Relaxed crystal structures

KSi2N3 (Cmc21), relaxed in r2SCAN:
{"group": "Cmc2_1", "cell": {"a": 9.485, "b": 5.656, "c": 5}, "sites": [["K", "4a", 0, 0.1481, 0], ["Si", "8b", 0.1744, 0.359, 0.4928], ["N", "4a", 0, 0.3283, 0.5057], ["N", "8b", 0.2383, 0.3811, 0.1576]]}
